Relaxed crystal structures

KZr6Se8 (P-3), relaxed in r2SCAN:
{"group": "P-3", "cell": {"a": 10.407, "c": 3.773}, "sites": [["K", "1a", 0, 0, 0], ["Zr", "6g", 0.4905, 0.1297, 0.2491], ["Se", "6g", 0.3476, 0.2965, 0.2515], ["Se", "2d", "1/3", "2/3", 0.2507]]}

CsZr9Se12 (P-62m), relaxed in r2SCAN:
{"group": "P-62m", "cell": {"a": 6.336, "c": 16.426}, "sites": [["Cs", "1a", 0, 0, 0], ["Zr", "1b", 0, 0, 0.5], ["Zr", "2d", "1/3", "2/3", 0.5], ["Zr", "2e", 0, 0, 0.2801], ["Zr", "4h", "1/3", "2/3", 0.2802], ["Se", "6i", 0.3332, 0, 0.392], ["Se", "6i", 0.6652, 0, 0.1808]]}

CsZr9Se12 (P-62m), no spin, relaxed in r2SCAN:
{"group": "P-62m", "cell": {"a": 6.302, "c": 16.557}, "sites": [["Cs", "1a", 0, 0, 0], ["Zr", "1b", 0, 0, 0.5], ["Zr", "2d", "1/3", "2/3", 0.5], ["Zr", "2e", 0, 0, 0.279], ["Zr", "4h", "1/3", "2/3", 0.2793], ["Se", "6i", 0.3332, 0, 0.3922], ["Se", "6i", 0.3348, 0, 0.1802]]}

CsZr9Se12 (P-62m), relaxed in r2SCAN:
{"group": "P-62m", "cell": {"a": 6.462, "c": 16.07}, "sites": [["Cs", "1a", 0, 0, 0], ["Zr", "3g", 0.6656, 0, 0.5], ["Zr", "2e", 0, 0, 0.2822], ["Zr", "4h", "1/3", "2/3", 0.2831], ["Se", "6i", 0.3323, 0, 0.3933], ["Se", "6i", 0.6647, 0, 0.184]]}

CsZr9Se12 (P31m), no spin, relaxed in r2SCAN:
{"group": "P31m", "cell": {"a": 6.697, "c": 15.308}, "sites": [["Cs", "1a", 0, 0, -0.0016], ["Se", "3c", 0.6749, 0, 0.1915], ["Zr", "1a", 0, 0, 0.3095], ["Zr", "2b", "1/3", "2/3", 0.2834], ["Se", "3c", 0.3658, 0, 0.3963], ["Zr", "3c", 0.7197, 0, 0.4915], ["Se", "1a", 0, 0, 0.6104], ["Se", "2b", "1/3", "2/3", 0.5982], ["Zr", "3c", 0.3109, 0, 0.7112], ["Se", "3c", 0.6549, 0, 0.8111]]}

KZr5Se6 (P-6m2), relaxed in r2SCAN:
{"group": "P-6m2", "cell": {"a": 3.644, "c": 22.52}, "sites": [["K", "1e", "2/3", "1/3", 0], ["Zr", "1b", 0, 0, 0.5], ["Zr", "2g", 0, 0, 0.3405], ["Zr", "2g", 0, 0, 0.1805], ["Se", "2h", "1/3", "2/3", 0.4205], ["Se", "2h", "1/3", "2/3", 0.2616], ["Se", "2h", "1/3", "2/3", 0.1058]]}

KZr5Se6 (P-6m2), relaxed in PBEsol:
{"group": "P-6m2", "cell": {"a": 3.593, "c": 22.339}, "sites": [["K", "1e", "2/3", "1/3", 0], ["Zr", "1b", 0, 0, 0.5], ["Zr", "2g", 0, 0, 0.3406], ["Zr", "2g", 0, 0, 0.1811], ["Se", "2h", "1/3", "2/3", 0.4206], ["Se", "2h", "1/3", "2/3", 0.2618], ["Se", "2h", "1/3", "2/3", 0.1057]]}

CsZr16Se18 (Pmm2), relaxed in r2SCAN:
{"group": "Pmm2", "cell": {"a": 7.211, "b": 34.509, "c": 6.249}, "sites": [["Cs", "1a", 0, 0, 0.0335], ["Cs", "1c", 0.5, 0, 0.6371], ["Se", "2g", 0, 0.0845, 0.3389], ["Se", "2h", 0.5, 0.0843, 0.324], ["Se", "4i", 0.2478, 0.0837, 0.8343], ["Zr", "2g", 0, 0.1323, 0.0021], ["Zr", "2h", 0.5, 0.1327, -0.0092], ["Zr", "4i", 0.2561, 0.1324, 0.5036], ["Se", "2g", 0, 0.1864, 0.3351], ["Se", "2h", 0.5, 0.1869, 0.334], ["Se", "4i", 0.2511, 0.187, 0.8322], ["Zr", "2g", 0, 0.2383, 0.0006], ["Zr", "2h", 0.5, 0.2385, 0.0005], ["Zr", "4i", 0.2498, 0.2385, 0.4996], ["Se", "2g", 0, 0.291, 0.3331], ["Se", "2h", 0.5, 0.291, 0.3333], ["Se", "4i", 0.2498, 0.2909, 0.8334], ["Zr", "2g", 0, 0.3432, 0], ["Zr", "2h", 0.5, 0.3432, -0.0001], ["Zr", "4i", 0.25, 0.3432, 0.5001], ["Se", "2g", 0, 0.3955, 0.3333], ["Se", "2h", 0.5, 0.3955, 0.3333], ["Se", "4i", 0.25, 0.3955, 0.8333], ["Zr", "2g", 0, 0.4477, 0.0001], ["Zr", "2h", 0.5, 0.4477, 0], ["Zr", "4i", 0.25, 0.4477, 0.5], ["Se", "1b", 0, 0.5, 0.3333], ["Se", "1d", 0.5, 0.5, 0.3333], ["Se", "2f", 0.25, 0.5, 0.8333]]}

CsZr8Se9 (P-6m2), relaxed in r2SCAN:
{"group": "P-6m2", "cell": {"a": 3.632, "c": 34.037}, "sites": [["Cs", "1e", "2/3", "1/3", 0], ["Se", "2h", "1/3", "2/3", 0.0803], ["Zr", "2g", 0, 0, 0.1297], ["Se", "2h", "1/3", "2/3", 0.1836], ["Zr", "2g", 0, 0, 0.2359], ["Se", "2h", "1/3", "2/3", 0.289], ["Zr", "2g", 0, 0, 0.3417], ["Se", "2h", "1/3", "2/3", 0.3945], ["Zr", "2g", 0, 0, 0.4472], ["Se", "1d", "1/3", "2/3", 0.5]]}

CsZr6Se8 (P-3), relaxed in r2SCAN:
{"group": "P-3", "cell": {"a": 10.509, "c": 3.765}, "sites": [["Cs", "1a", 0, 0, 0], ["Zr", "6g", 0.4906, 0.1315, 0.249], ["Se", "6g", 0.3527, 0.3009, 0.2524], ["Se", "2d", "1/3", "2/3", 0.2507]]}

CsZr18Se20 (Pmm2), relaxed in r2SCAN:
{"group": "Pmm2", "cell": {"a": 7.213, "b": 38.09, "c": 6.247}, "sites": [["Cs", "1a", 0, 0, -0.0482], ["Cs", "1c", 0.5, 0, 0.3728], ["Se", "2g", 0, 0.0781, 0.6619], ["Se", "2h", 0.5, 0.0778, 0.6727], ["Se", "4i", 0.2484, 0.0747, 0.1644], ["Zr", "2g", 0, 0.1197, 0.007], ["Zr", "2h", 0.5, 0.12, 0.015], ["Zr", "4i", 0.2538, 0.1201, 0.4882], ["Se", "2g", 0, 0.169, 0.3325], ["Se", "2h", 0.5, 0.1695, 0.3334], ["Se", "4i", 0.2504, 0.1683, 0.8339], ["Zr", "2g", 0, 0.2154, -0.0009], ["Zr", "2h", 0.5, 0.2156, -0.0011], ["Zr", "4i", 0.2496, 0.2156, 0.501], ["Se", "2g", 0, 0.2632, 0.3332], ["Se", "2h", 0.5, 0.2632, 0.3336], ["Se", "4i", 0.2499, 0.2632, 0.8333], ["Zr", "2g", 0, 0.3106, 0.0001], ["Zr", "2h", 0.5, 0.3106, 0.0001], ["Zr", "4i", 0.25, 0.3106, 0.4999], ["Se", "2g", 0, 0.3579, 0.3333], ["Se", "2h", 0.5, 0.3579, 0.3333], ["Se", "4i", 0.25, 0.3579, 0.8333], ["Zr", "2g", 0, 0.4053, 0], ["Zr", "2h", 0.5, 0.4053, 0], ["Zr", "4i", 0.25, 0.4053, 0.5], ["Se", "2g", 0, 0.4526, 0.3333], ["Se", "2h", 0.5, 0.4526, 0.3333], ["Se", "4i", 0.25, 0.4526, 0.8333], ["Zr", "1b", 0, 0.5, 0], ["Zr", "1d", 0.5, 0.5, 0], ["Zr", "2f", 0.25, 0.5, 0.5]]}

CsZr6Se8 (Pmm2), relaxed in r2SCAN:
{"group": "Pmm2", "cell": {"a": 3.69, "b": 16.166, "c": 6.343}, "sites": [["Cs", "1a", 0, 0, 0.3333], ["Se", "2g", 0, 0.1819, 0.6453], ["Se", "2h", 0.5, 0.1714, 0.1347], ["Zr", "2g", 0, 0.2776, -0.0065], ["Zr", "2h", 0.5, 0.2766, 0.4579], ["Se", "2g", 0, 0.3921, 0.3108], ["Se", "2h", 0.5, 0.3896, 0.8121], ["Zr", "1b", 0, 0.5, -0.0255], ["Zr", "1d", 0.5, 0.5, 0.4804]]}

CsZr28Se30 (Pmm2), relaxed in r2SCAN:
{"group": "Pmm2", "cell": {"a": 3.603, "b": 56.019, "c": 6.226}, "sites": [["Cs", "1a", 0, 0, 0.2856], ["Se", "2g", 0, 0.0484, 0.6672], ["Se", "2h", 0.5, 0.052, 0.1657], ["Zr", "2g", 0, 0.0802, -0.0191], ["Zr", "2h", 0.5, 0.0794, 0.5181], ["Se", "2g", 0, 0.1128, 0.335], ["Se", "2h", 0.5, 0.1137, 0.832], ["Zr", "2g", 0, 0.145, 0.0016], ["Zr", "2h", 0.5, 0.145, 0.4979], ["Se", "2g", 0, 0.1775, 0.3333], ["Se", "2h", 0.5, 0.1775, 0.8334], ["Zr", "2g", 0, 0.2097, -0.0004], ["Zr", "2h", 0.5, 0.2097, 0.5], ["Se", "2g", 0, 0.242, 0.3333], ["Se", "2h", 0.5, 0.242, 0.8334], ["Zr", "2g", 0, 0.2742, -0.0002], ["Zr", "2h", 0.5, 0.2742, 0.4998], ["Se", "2g", 0, 0.3065, 0.3334], ["Se", "2h", 0.5, 0.3065, 0.8333], ["Zr", "2g", 0, 0.3388, -0.0002], ["Zr", "2h", 0.5, 0.3388, 0.4998], ["Se", "2g", 0, 0.371, 0.3333], ["Se", "2h", 0.5, 0.371, 0.8333], ["Zr", "2g", 0, 0.4032, -0.0002], ["Zr", "2h", 0.5, 0.4032, 0.4998], ["Se", "2g", 0, 0.4355, 0.3333], ["Se", "2h", 0.5, 0.4355, 0.8333], ["Zr", "2g", 0, 0.4678, -0.0002], ["Zr", "2h", 0.5, 0.4678, 0.4997], ["Se", "1b", 0, 0.5, 0.3333], ["Se", "1d", 0.5, 0.5, 0.8333]]}

CsZr28Se30 (P-6), relaxed in r2SCAN:
{"group": "P-6", "cell": {"a": 19.987, "c": 3.613}, "sites": [["Cs", "1a", 0, 0, 0], ["Zr", "1d", "1/3", "2/3", 0.5], ["Zr", "3k", 0.3668, 0.8606, 0.5], ["Zr", "3k", 0.4003, 0.0538, 0.5], ["Zr", "3k", 0.4316, 0.2477, 0.5], ["Zr", "3k", 0.4604, 0.4391, 0.5], ["Zr", "3k", 0.5292, 0.828, 0.5], ["Zr", "3k", 0.592, 0.2151, 0.5], ["Zr", "3k", 0.6902, 0.7929, 0.5], ["Zr", "3k", 0.7246, 0.9932, 0.5], ["Zr", "3k", 0.8443, 0.7558, 0.5], ["Se", "3j", 0.0291, 0.1912, 0], ["Se", "3j", 0.0641, 0.3883, 0], ["Se", "3j", 0.0972, 0.5826, 0], ["Se", "3j", 0.1283, 0.7768, 0], ["Se", "3j", 0.1925, 0.1573, 0], ["Se", "3j", 0.2577, 0.548, 0], ["Se", "3j", 0.3595, 0.1301, 0], ["Se", "3j", 0.3865, 0.3213, 0], ["Se", "3j", 0.5182, 0.0968, 0], ["Se", "3j", 0.5492, 0.2902, 0]]}
